Computed properties of TaPt6Si4 (P-6m2)

This crystal was derived from ZrNi6Si4 (P-6m2; itself a constructed crystal) by replacing Ni by Pt, then replacing Zr by Ta.

We optimised the atoms and lattice with plane-wave r2SCAN in our DFT code, keeping the symmetry. For comparison we relaxed it with the hybrid HSE06 (our DFT code), PBEsol (our DFT code) and the machine-learned potential PET-OMat-S.

Computing times, on virtual CPUs of a shared AMD EPYC server
Method | k-points | One run
r2SCAN (our DFT code) | 5×5×8 | 59 s on 1 CPU
r2SCAN (VASP) | 5×5×8 | not given
PBEsol (our DFT code) | 5×5×8 | 34 s on 1 CPU
r2SCAN+SOC (our DFT code) | 5×5×8 | 60 s on 2 CPUs
mBEEF (VASP) | 5×5×8 | not given
HSE06 (our DFT code) | 5×5×8 | 59 s on 6 CPUs
PET-OMat-S | n/a | under 1 s on 1 CPU
One run is the wall time to compute the 11-atom cell from scratch, at fixed geometry with those k-points, plus any analysis of its bands, orbitals and charges, which differs between methods.

HSE06 tends to make a metal's bands too wide and its moments too large, so a GGA is often nearer to measurement. The density of states is a broadened average over interpolated bands, and can be 20% or more from the value at the Fermi level itself.

Property | r2SCAN | HSE06 | PBEsol | PET-OMat-S
Formation energy (eV/atom) | −0.560 | −0.698 | −0.584 | −0.559
Volume per atom (Å³) | 15.10 | 14.93 | 14.87 | 15.40
Bulk modulus (GPa) | n/a | n/a | 223 | 192
Density of states within 0.4 eV of E_F (states/eV per atom) | 0.40 | 0.28 | 0.46 | n/a
Shear modulus (GPa) | n/a | n/a | 44 | 41
Debye temperature from elasticity (K) | n/a | n/a | 236 | 229
Highest phonon at Γ (cm⁻¹) | 468 | 474 | 468 | 453

It has no band gap in r2SCAN, and the states at the Fermi level are mainly Ta d and Pt d. It has none in HSE06 either.

At 0 K, r2SCAN finds no imaginary vibration at the zone centre.

The crystal is hexagonal, P-6m2 (No. 187), with a = 7.252 Å, c = 3.647 Å. Its sites are Si 1a (0, 0, 0), 3k (0.0465, 0.5232, 1/2); Pt 3j (0.1991, 0.3982, 0), 3k (0.3090, 0.1545, 1/2); Ta 1e (2/3, 1/3, 0).